Relaxed structures from a DFT study of O3 adsorbed on hydroxylated hexagonal La2O3(0001), with 10.0 OH per nm²

They can include metastable forms and reference structures, such as a clean host or a free molecule. Learned potentials proposed many of the starting structures, and made any amorphous part.

A slab (H12La36O63), relaxed in r2SCAN+rVV10 with the first 45 atoms held:
111
Lattice="11.7859 0 0 -5.893 10.2069 0 0 0 29" pbc="T T F"
O 1.963 1.134 5
O 5.891 1.134 5
O 9.82 1.134 5
O -0.001 4.536 5
O 3.927 4.536 5
O 7.856 4.536 5
O -1.966 7.938 5
O 1.963 7.938 5
O 5.891 7.938 5
La -0.001 2.267 5.603
La 3.928 2.267 5.603
La 7.856 2.267 5.603
La -1.965 5.67 5.603
La 1.963 5.67 5.603
La 5.892 5.67 5.603
La -3.93 9.072 5.603
La -0.001 9.072 5.603
La 3.928 9.072 5.603
O 3.926 0 7.106
O 7.855 0 7.106
O 11.784 0 7.106
O 1.962 3.402 7.106
O 5.891 3.402 7.106
O 9.82 3.402 7.106
O -0.002 6.805 7.106
O 3.926 6.805 7.106
O 7.855 6.805 7.106
La 1.96 1.131 8.585
La 5.888 1.131 8.585
La 9.817 1.131 8.585
La -0.005 4.533 8.585
La 3.924 4.533 8.585
La 7.853 4.533 8.585
La -1.969 7.936 8.585
La 1.96 7.936 8.585
La 5.888 7.936 8.585
O -0.004 2.265 9.241
O 3.924 2.265 9.241
O 7.853 2.265 9.241
O -1.968 5.668 9.241
O 1.96 5.668 9.241
O 5.889 5.668 9.241
O -3.933 9.07 9.241
O -0.004 9.07 9.241
O 3.924 9.07 9.241
O 5.881 1.047 11.016
O 1.899 1.164 11.022
O 9.88 1.172 11.031
O 5.892 7.936 10.957
O 3.984 4.565 11.094
O 7.79 4.565 11.08
O -1.925 7.893 11.123
O 1.929 7.904 11.121
O -0.009 4.564 11.251
La 3.902 2.213 11.691
La 7.862 2.216 11.69
La 2.045 5.641 11.741
La 5.891 5.78 11.726
La -0.002 9.071 11.662
La 3.979 9.105 11.748
La 0.002 2.238 11.801
La -2.066 5.637 11.753
La -3.973 9.099 11.758
O 5.867 2.788 13.206
O 5.936 9.884 13.167
O 2.492 3.22 13.312
O 9.217 3.23 13.339
O -4.036 7.16 13.281
O 4.047 7.196 13.284
O 3.609 0.192 13.423
O 8.165 0.218 13.409
H 5.894 3.658 13.678
O 0.006 8.692 13.995
O -1.688 5.831 14.131
O 1.697 5.836 14.11
O 5.892 5.199 14.245
O -0.044 2.342 14.283
La 5.893 7.751 14.739
La 5.879 0.788 14.774
La 1.989 1.359 14.844
La 3.693 4.642 14.816
La 9.694 1.392 14.855
La 8.083 4.667 14.856
La -2.032 8.008 14.921
La 2.073 8.018 14.903
La 0.007 4.636 15.156
O 4.224 2.369 15.722
O 7.471 2.433 15.726
O -4.173 9.296 15.714
O 4.267 9.365 15.701
O 3.899 6.614 16.234
O 7.917 6.613 16.296
O 0.036 6.899 16.261
O -1.893 3.639 16.369
O 1.903 3.737 16.378
O 1.565 9.867 16.424
O -1.278 9.729 16.52
H 7.553 2.136 16.639
H 3.971 9.311 16.617
H 4.111 2.28 16.673
H -4.076 9.147 16.66
O 0.086 1.309 17.005
H 0.812 9.68 17.003
H -1.904 10.136 17.125
H 3.85 6.654 17.192
H -0.03 7.252 17.152
H 2.113 3.449 17.268
H -1.98 3.471 17.311
H 7.946 6.623 17.256
O 2.175 1.155 17.665
O 0.899 1.157 18.009

A slab (H12La36O63), relaxed in r2SCAN+rVV10 with the first 45 atoms held:
111
Lattice="11.7859 0 0 -5.893 10.2069 0 0 0 29" pbc="T T F"
O 1.963 1.134 5
O 5.891 1.134 5
O 9.82 1.134 5
O -0.001 4.536 5
O 3.927 4.536 5
O 7.856 4.536 5
O -1.966 7.938 5
O 1.963 7.938 5
O 5.891 7.938 5
La -0.001 2.267 5.603
La 3.928 2.267 5.603
La 7.856 2.267 5.603
La -1.965 5.67 5.603
La 1.963 5.67 5.603
La 5.892 5.67 5.603
La -3.93 9.072 5.603
La -0.001 9.072 5.603
La 3.928 9.072 5.603
O 3.926 0 7.106
O 7.855 0 7.106
O 11.784 0 7.106
O 1.962 3.402 7.106
O 5.891 3.402 7.106
O 9.82 3.402 7.106
O -0.002 6.805 7.106
O 3.926 6.805 7.106
O 7.855 6.805 7.106
La 1.96 1.131 8.585
La 5.888 1.131 8.585
La 9.817 1.131 8.585
La -0.005 4.533 8.585
La 3.924 4.533 8.585
La 7.853 4.533 8.585
La -1.969 7.936 8.585
La 1.96 7.936 8.585
La 5.888 7.936 8.585
O -0.004 2.265 9.241
O 3.924 2.265 9.241
O 7.853 2.265 9.241
O -1.968 5.668 9.241
O 1.96 5.668 9.241
O 5.889 5.668 9.241
O -3.933 9.07 9.241
O -0.004 9.07 9.241
O 3.924 9.07 9.241
O 5.876 1.047 11.011
O 1.896 1.159 11.032
O 9.886 1.19 11.045
O 5.886 7.943 10.962
O 3.968 4.57 11.1
O 7.78 4.572 11.072
O -1.911 7.874 11.12
O 1.948 7.896 11.124
O -0.002 4.566 11.275
La 3.905 2.217 11.681
La 7.842 2.225 11.688
La 5.888 5.786 11.734
La -3.952 9.073 11.739
La 0.01 9.062 11.651
La 3.983 9.122 11.741
La 0.005 2.249 11.796
La -2.078 5.629 11.779
La 2.049 5.635 11.777
O 5.838 2.768 13.2
O 6.064 9.887 13.233
O 2.485 3.164 13.332
O -4.041 7.129 13.279
O 4.033 7.337 13.317
O 3.648 0.131 13.408
O 8.131 0.245 13.371
O 9.122 3.272 13.366
H 5.864 3.65 13.649
O 0.048 8.616 13.97
O 5.816 5.194 14.194
O 1.777 5.75 14.181
O -1.692 5.823 14.159
O -0.155 2.376 14.303
La 5.877 0.737 14.722
La 1.885 1.274 14.701
La 5.91 7.834 14.733
La 9.572 1.419 14.892
La 8.005 4.726 14.882
La -1.991 7.994 14.934
La 2.119 7.969 14.893
La 3.719 4.523 14.967
La -0.011 4.617 15.205
O 4.116 2.132 15.696
O 7.355 2.467 15.696
O 4.406 9.483 15.774
O -4.066 9.398 15.87
O 3.922 6.673 16.194
O -3.845 6.736 16.301
O 0.091 6.874 16.28
O 1.719 9.918 16.337
O 1.778 3.434 16.371
O -1.949 3.599 16.392
H 7.415 2.308 16.644
H 3.941 9.355 16.609
O -1.078 9.619 16.552
H 4.126 2.216 16.655
H -4.05 8.894 16.69
H 1.007 9.793 16.98
H -1.805 10.078 16.981
H -0.024 7.356 17.105
H 7.81 6.489 17.222
H 3.969 6.613 17.152
H 2.057 3.341 17.286
H 9.595 3.604 17.322
O 6.545 4.569 17.373
O 4.384 4.187 17.647
O 5.583 4.241 18.178

A slab (H12La36O63), relaxed in r2SCAN+rVV10 with the first 45 atoms held:
111
Lattice="11.7859 0 0 -5.893 10.2069 0 0 0 29" pbc="T T F"
O 1.963 1.134 5
O 5.891 1.134 5
O 9.82 1.134 5
O -0.001 4.536 5
O 3.927 4.536 5
O 7.856 4.536 5
O -1.966 7.938 5
O 1.963 7.938 5
O 5.891 7.938 5
La -0.001 2.267 5.603
La 3.928 2.267 5.603
La 7.856 2.267 5.603
La -1.965 5.67 5.603
La 1.963 5.67 5.603
La 5.892 5.67 5.603
La -3.93 9.072 5.603
La -0.001 9.072 5.603
La 3.928 9.072 5.603
O 3.926 0 7.106
O 7.855 0 7.106
O 11.784 0 7.106
O 1.962 3.402 7.106
O 5.891 3.402 7.106
O 9.82 3.402 7.106
O -0.002 6.805 7.106
O 3.926 6.805 7.106
O 7.855 6.805 7.106
La 1.96 1.131 8.585
La 5.888 1.131 8.585
La 9.817 1.131 8.585
La -0.005 4.533 8.585
La 3.924 4.533 8.585
La 7.853 4.533 8.585
La -1.969 7.936 8.585
La 1.96 7.936 8.585
La 5.888 7.936 8.585
O -0.004 2.265 9.241
O 3.924 2.265 9.241
O 7.853 2.265 9.241
O -1.968 5.668 9.241
O 1.96 5.668 9.241
O 5.889 5.668 9.241
O -3.933 9.07 9.241
O -0.004 9.07 9.241
O 3.924 9.07 9.241
O 5.879 1.052 11.017
O 1.893 1.158 11.034
O 9.889 1.184 11.039
O 5.885 7.933 10.96
O 3.968 4.571 11.097
O 7.779 4.575 11.066
O -1.914 7.878 11.113
O 1.948 7.903 11.125
O -0.001 4.562 11.271
La 0.005 9.066 11.648
La 3.901 2.221 11.68
La 7.851 2.231 11.686
La 5.888 5.78 11.743
La -3.953 9.069 11.738
La 3.985 9.118 11.741
La 0 2.246 11.802
La -2.075 5.63 11.767
La 2.049 5.64 11.769
O 5.844 2.818 13.165
O 6.066 9.872 13.222
O 2.481 3.173 13.338
O 9.166 3.289 13.346
O -4.063 7.094 13.262
O 4.052 7.305 13.298
O 3.645 0.134 13.397
O 8.14 0.261 13.364
H 5.871 3.656 13.687
O 0.053 8.638 13.966
O -1.666 5.851 14.138
O 1.758 5.769 14.16
O -0.15 2.34 14.316
O 5.819 5.208 14.297
La 5.881 0.759 14.7
La 1.897 1.266 14.71
La 5.908 7.819 14.746
La 9.558 1.421 14.91
La 8.053 4.752 14.865
La -1.97 8.012 14.944
La 2.11 7.982 14.886
La 3.679 4.537 14.959
La -0.01 4.607 15.169
O 7.344 2.505 15.645
O 4.114 2.151 15.675
O 4.416 9.486 15.757
O -4.068 9.393 15.867
O 3.862 6.691 16.189
O -3.817 6.76 16.296
O 0.079 6.874 16.265
O 1.735 9.951 16.305
O 1.78 3.467 16.375
O -1.937 3.611 16.378
O -1.066 9.659 16.533
H 4.267 2.243 16.622
H 7.332 2.433 16.607
H 3.962 9.338 16.594
H -4.042 8.84 16.656
H 1.042 9.852 16.974
H -1.789 10.113 16.977
H 3.916 6.61 17.146
H -0.007 7.302 17.122
H 7.924 6.41 17.191
H 2.035 3.333 17.291
H 9.571 3.628 17.297
O 5.887 4.869 17.353
O 4.812 4.13 17.505
O 7.015 4.297 17.668

A slab (H12La36O63), relaxed in r2SCAN+rVV10 with the first 45 atoms held:
111
Lattice="11.7859 0 0 -5.893 10.2069 0 0 0 29" pbc="T T F"
O 1.963 1.134 5
O 5.891 1.134 5
O 9.82 1.134 5
O -0.001 4.536 5
O 3.927 4.536 5
O 7.856 4.536 5
O -1.966 7.938 5
O 1.963 7.938 5
O 5.891 7.938 5
La -0.001 2.267 5.603
La 3.928 2.267 5.603
La 7.856 2.267 5.603
La -1.965 5.67 5.603
La 1.963 5.67 5.603
La 5.892 5.67 5.603
La -3.93 9.072 5.603
La -0.001 9.072 5.603
La 3.928 9.072 5.603
O 3.926 0 7.106
O 7.855 0 7.106
O 11.784 0 7.106
O 1.962 3.402 7.106
O 5.891 3.402 7.106
O 9.82 3.402 7.106
O -0.002 6.805 7.106
O 3.926 6.805 7.106
O 7.855 6.805 7.106
La 1.96 1.131 8.585
La 5.888 1.131 8.585
La 9.817 1.131 8.585
La -0.005 4.533 8.585
La 3.924 4.533 8.585
La 7.853 4.533 8.585
La -1.969 7.936 8.585
La 1.96 7.936 8.585
La 5.888 7.936 8.585
O -0.004 2.265 9.241
O 3.924 2.265 9.241
O 7.853 2.265 9.241
O -1.968 5.668 9.241
O 1.96 5.668 9.241
O 5.889 5.668 9.241
O -3.933 9.07 9.241
O -0.004 9.07 9.241
O 3.924 9.07 9.241
O 5.878 1.043 11.018
O 1.897 1.163 11.032
O 9.885 1.172 11.036
O 5.883 7.944 10.962
O 3.98 4.56 11.097
O 7.781 4.563 11.089
O -1.925 7.886 11.122
O 1.941 7.902 11.134
O 0 4.573 11.237
La 3.91 2.207 11.684
La 7.857 2.207 11.698
La 2.053 5.636 11.745
La 5.889 5.789 11.732
La -0.001 9.062 11.662
La -0.003 2.259 11.783
La -2.066 5.633 11.751
La -3.971 9.085 11.752
La 3.985 9.115 11.756
O 5.863 2.757 13.233
O 2.509 3.185 13.317
O 9.2 3.242 13.329
O -4.07 7.144 13.289
O 4.05 7.257 13.29
O 6.006 9.905 13.259
O 3.582 0.143 13.434
O 8.169 0.219 13.419
H 5.872 3.644 13.675
O 0.018 8.681 13.988
O 1.744 5.79 14.134
O -1.689 5.856 14.119
O -0.086 2.447 14.245
O 5.838 5.178 14.233
La 1.891 1.298 14.719
La 5.908 0.764 14.797
La 8.061 4.681 14.812
La 5.9 7.777 14.759
La 9.707 1.401 14.892
La 3.687 4.557 14.882
La -2.025 8.014 14.934
La 2.098 7.996 14.874
La -0.013 4.669 15.185
O 4.151 2.226 15.731
O 7.465 2.446 15.755
O -4.104 9.346 15.834
O 4.273 9.35 15.756
O 3.904 6.581 16.219
O 7.883 6.611 16.279
O 0.061 6.907 16.269
O 1.875 3.591 16.376
O -1.907 3.714 16.371
O 1.622 9.827 16.41
H 3.789 9.378 16.593
O -1.154 9.642 16.578
H 7.587 2.17 16.671
H 4.013 2.256 16.683
H -4.193 9.137 16.768
O 0.042 1.309 16.954
H 0.894 9.68 17.03
H -1.864 10.103 17.031
H -0.031 7.393 17.094
H 7.938 6.599 17.238
H 3.869 6.743 17.165
H 1.776 3.338 17.297
H 9.586 3.506 17.262
O 9.769 1.225 17.703
O 11.042 1.23 17.99

A slab (H12La36O63), relaxed in r2SCAN+rVV10 with the first 45 atoms held:
111
Lattice="11.7859 0 0 -5.893 10.2069 0 0 0 29" pbc="T T F"
O 1.963 1.134 5
O 5.891 1.134 5
O 9.82 1.134 5
O -0.001 4.536 5
O 3.927 4.536 5
O 7.856 4.536 5
O -1.966 7.938 5
O 1.963 7.938 5
O 5.891 7.938 5
La -0.001 2.267 5.603
La 3.928 2.267 5.603
La 7.856 2.267 5.603
La -1.965 5.67 5.603
La 1.963 5.67 5.603
La 5.892 5.67 5.603
La -3.93 9.072 5.603
La -0.001 9.072 5.603
La 3.928 9.072 5.603
O 3.926 0 7.106
O 7.855 0 7.106
O 11.784 0 7.106
O 1.962 3.402 7.106
O 5.891 3.402 7.106
O 9.82 3.402 7.106
O -0.002 6.805 7.106
O 3.926 6.805 7.106
O 7.855 6.805 7.106
La 1.96 1.131 8.585
La 5.888 1.131 8.585
La 9.817 1.131 8.585
La -0.005 4.533 8.585
La 3.924 4.533 8.585
La 7.853 4.533 8.585
La -1.969 7.936 8.585
La 1.96 7.936 8.585
La 5.888 7.936 8.585
O -0.004 2.265 9.241
O 3.924 2.265 9.241
O 7.853 2.265 9.241
O -1.968 5.668 9.241
O 1.96 5.668 9.241
O 5.889 5.668 9.241
O -3.933 9.07 9.241
O -0.004 9.07 9.241
O 3.924 9.07 9.241
O 5.889 1.044 11.018
O 1.908 1.139 11
O 9.866 1.147 11.009
O 5.893 7.998 10.995
O 3.998 4.561 11.112
O 7.784 4.558 11.105
O -1.935 7.902 11.11
O 1.93 7.906 11.116
O -0.017 4.571 11.286
La 3.898 2.203 11.701
La 7.866 2.207 11.701
La -2.079 5.643 11.743
La 2.056 5.63 11.727
La 5.892 5.811 11.75
La -3.916 9.092 11.742
La -0.005 9.078 11.68
La 3.922 9.093 11.734
La 0.003 2.22 11.755
O 5.866 2.756 13.233
O 5.907 10.09 13.186
O 2.41 3.19 13.299
O -4.082 7.184 13.273
O 4.097 7.191 13.276
O 3.646 0.183 13.386
O 8.152 0.173 13.4
O 9.283 3.161 13.364
H 5.899 3.634 13.693
O -0.003 8.634 14.008
O -1.715 5.793 14.099
O 1.709 5.815 14.069
O -0.046 2.05 14.198
O 5.905 5.151 14.264
La 5.867 0.747 14.79
La 3.675 4.567 14.799
La 5.904 7.591 14.845
La 2.045 1.284 14.905
La 9.658 1.281 14.913
La 0.013 4.503 14.924
La 8.107 4.573 14.869
La 2.059 7.95 14.928
La -2.02 7.933 14.977
O -4.166 9.185 15.65
O 4.246 2.358 15.746
O 4.248 9.232 15.661
O 7.475 2.381 15.755
O 0.023 6.741 16.198
O -1.811 3.551 16.287
O 1.84 3.686 16.268
O 3.892 6.508 16.256
O 7.906 6.489 16.317
O 1.572 9.829 16.418
O -1.32 9.733 16.489
H 4.046 9.196 16.603
H -4.107 9.273 16.608
H 7.54 2.111 16.678
H 4.072 2.245 16.688
O 0.121 1.237 16.944
H 0.845 9.653 17.031
H 1.935 3.284 17.137
H -1.926 10.112 17.136
H -1.682 3.378 17.223
H 3.803 6.463 17.211
H 0.016 6.829 17.155
H 7.937 6.573 17.273
O 2.265 1.091 17.581
O 0.95 1.024 17.964

A slab (H12La36O63), relaxed in r2SCAN+rVV10 with the first 45 atoms held:
111
Lattice="11.7859 0 0 -5.893 10.2069 0 0 0 29" pbc="T T F"
O 1.963 1.134 5
O 5.891 1.134 5
O 9.82 1.134 5
O -0.001 4.536 5
O 3.927 4.536 5
O 7.856 4.536 5
O -1.966 7.938 5
O 1.963 7.938 5
O 5.891 7.938 5
La -0.001 2.267 5.603
La 3.928 2.267 5.603
La 7.856 2.267 5.603
La -1.965 5.67 5.603
La 1.963 5.67 5.603
La 5.892 5.67 5.603
La -3.93 9.072 5.603
La -0.001 9.072 5.603
La 3.928 9.072 5.603
O 3.926 0 7.106
O 7.855 0 7.106
O 11.784 0 7.106
O 1.962 3.402 7.106
O 5.891 3.402 7.106
O 9.82 3.402 7.106
O -0.002 6.805 7.106
O 3.926 6.805 7.106
O 7.855 6.805 7.106
La 1.96 1.131 8.585
La 5.888 1.131 8.585
La 9.817 1.131 8.585
La -0.005 4.533 8.585
La 3.924 4.533 8.585
La 7.853 4.533 8.585
La -1.969 7.936 8.585
La 1.96 7.936 8.585
La 5.888 7.936 8.585
O -0.004 2.265 9.241
O 3.924 2.265 9.241
O 7.853 2.265 9.241
O -1.968 5.668 9.241
O 1.96 5.668 9.241
O 5.889 5.668 9.241
O -3.933 9.07 9.241
O -0.004 9.07 9.241
O 3.924 9.07 9.241
O 5.896 1.05 11.018
O 1.914 1.161 10.992
O 9.856 1.168 10.994
O 5.877 7.953 10.974
O 3.973 4.562 11.117
O -1.92 7.886 11.128
O 7.801 4.548 11.179
O 0 4.582 11.163
O 1.943 7.903 11.151
La 3.895 2.209 11.678
La 7.858 2.177 11.697
La -0.022 2.251 11.747
La -2.022 5.637 11.744
La -3.975 9.097 11.735
La 0.006 9.065 11.659
La 2.028 5.623 11.76
La 5.875 5.795 11.75
La 3.983 9.127 11.762
O 5.858 2.762 13.225
O -5.725 10.131 13.179
O 2.415 3.144 13.271
O 9.418 3.183 13.27
O -4.093 7.153 13.307
O 4.066 7.258 13.29
O 3.515 0.113 13.437
O 8.186 0.253 13.418
H 5.861 3.638 13.693
O 0.003 8.729 13.984
O -1.699 5.867 14.137
O -0.32 2.684 14.178
O 1.687 5.802 14.151
O 5.826 5.165 14.259
La 1.744 1.265 14.623
La 5.834 0.78 14.823
La 8.06 4.728 14.787
La 5.88 7.68 14.813
La 3.616 4.527 14.855
La 2.098 8.018 14.865
La -2.079 8.062 14.884
La 9.626 1.378 15.035
La -0.044 4.804 15.392
O 4.304 9.32 15.645
O 3.988 2.171 15.702
O 7.376 2.525 15.685
O -4.136 9.333 15.775
O 3.889 6.573 16.198
O 7.835 6.595 16.262
O 0.064 7.04 16.313
O 1.682 9.976 16.301
O -2.078 3.832 16.41
O 1.927 3.835 16.468
H 3.828 2.27 16.646
H 7.516 2.39 16.629
H 4.02 9.323 16.569
O -1.178 9.622 16.577
O 0.074 1.615 16.654
H -4.241 9.229 16.726
H -0.122 7.738 16.952
H -1.883 10.082 17.04
H 1.184 9.879 17.119
H 1.673 3.218 17.16
H 3.762 6.546 17.151
H 7.956 6.521 17.212
H 9.669 3.445 17.289
O -0.469 1.095 17.806
O 9.995 1.08 17.759

A slab (H12La36O63), relaxed in r2SCAN+rVV10 with the first 45 atoms held:
111
Lattice="11.7859 0 0 -5.893 10.2069 0 0 0 29" pbc="T T F"
O 1.963 1.134 5
O 5.891 1.134 5
O 9.82 1.134 5
O -0.001 4.536 5
O 3.927 4.536 5
O 7.856 4.536 5
O -1.966 7.938 5
O 1.963 7.938 5
O 5.891 7.938 5
La -0.001 2.267 5.603
La 3.928 2.267 5.603
La 7.856 2.267 5.603
La -1.965 5.67 5.603
La 1.963 5.67 5.603
La 5.892 5.67 5.603
La -3.93 9.072 5.603
La -0.001 9.072 5.603
La 3.928 9.072 5.603
O 3.926 0 7.106
O 7.855 0 7.106
O 11.784 0 7.106
O 1.962 3.402 7.106
O 5.891 3.402 7.106
O 9.82 3.402 7.106
O -0.002 6.805 7.106
O 3.926 6.805 7.106
O 7.855 6.805 7.106
La 1.96 1.131 8.585
La 5.888 1.131 8.585
La 9.817 1.131 8.585
La -0.005 4.533 8.585
La 3.924 4.533 8.585
La 7.853 4.533 8.585
La -1.969 7.936 8.585
La 1.96 7.936 8.585
La 5.888 7.936 8.585
O -0.004 2.265 9.241
O 3.924 2.265 9.241
O 7.853 2.265 9.241
O -1.968 5.668 9.241
O 1.96 5.668 9.241
O 5.889 5.668 9.241
O -3.933 9.07 9.241
O -0.004 9.07 9.241
O 3.924 9.07 9.241
O 5.904 1.05 11.009
O 1.894 1.166 11.022
O 9.868 1.183 11.007
O 5.876 7.948 10.967
O 3.969 4.576 11.099
O 7.807 4.554 11.147
O -1.916 7.882 11.116
O 1.941 7.89 11.135
O -0.003 4.577 11.233
La 0.007 9.059 11.647
La 3.901 2.224 11.677
La 7.852 2.199 11.675
La 5.886 5.79 11.741
La -3.963 9.087 11.735
La 3.975 9.122 11.741
La -0.022 2.256 11.764
La 2.043 5.617 11.795
La -2.049 5.651 11.779
O 5.874 2.772 13.158
O -5.73 9.953 13.237
O 2.45 3.175 13.295
O 9.386 3.208 13.303
O -4.062 7.157 13.283
O 4.014 7.365 13.335
O 3.609 0.144 13.398
O 8.147 0.278 13.387
H 5.859 3.644 13.628
O 0.033 8.626 13.961
O 5.797 5.189 14.163
O -1.744 5.826 14.183
O 1.731 5.753 14.213
O -0.326 2.508 14.251
La 1.843 1.318 14.637
La 5.837 0.744 14.716
La 5.897 7.857 14.739
La 7.958 4.781 14.923
La -2.036 8.034 14.924
La 2.094 7.958 14.904
La 9.498 1.347 15.002
La 3.698 4.541 14.992
La -0.06 4.705 15.312
O 4.051 2.103 15.632
O 7.327 2.496 15.6
O -4.058 9.448 15.825
O 4.514 9.534 15.878
O 3.894 6.725 16.178
O 1.705 3.372 16.325
O -3.853 6.772 16.259
O 0.057 6.929 16.317
O 1.754 9.973 16.284
O -2.022 3.611 16.416
O -1.064 9.615 16.55
H 4.097 2.329 16.572
H 7.295 2.489 16.564
H -4.073 9.063 16.706
H 4.076 9.259 16.691
H 1.108 9.887 16.997
H -1.751 10.12 16.994
H 4.088 6.466 17.085
H -0.092 7.53 17.055
H 2.065 3.248 17.209
O 6.394 4.814 17.195
H 7.686 6.516 17.154
H 9.504 3.64 17.341
O 4.317 4.029 17.559
O 5.629 3.958 17.881
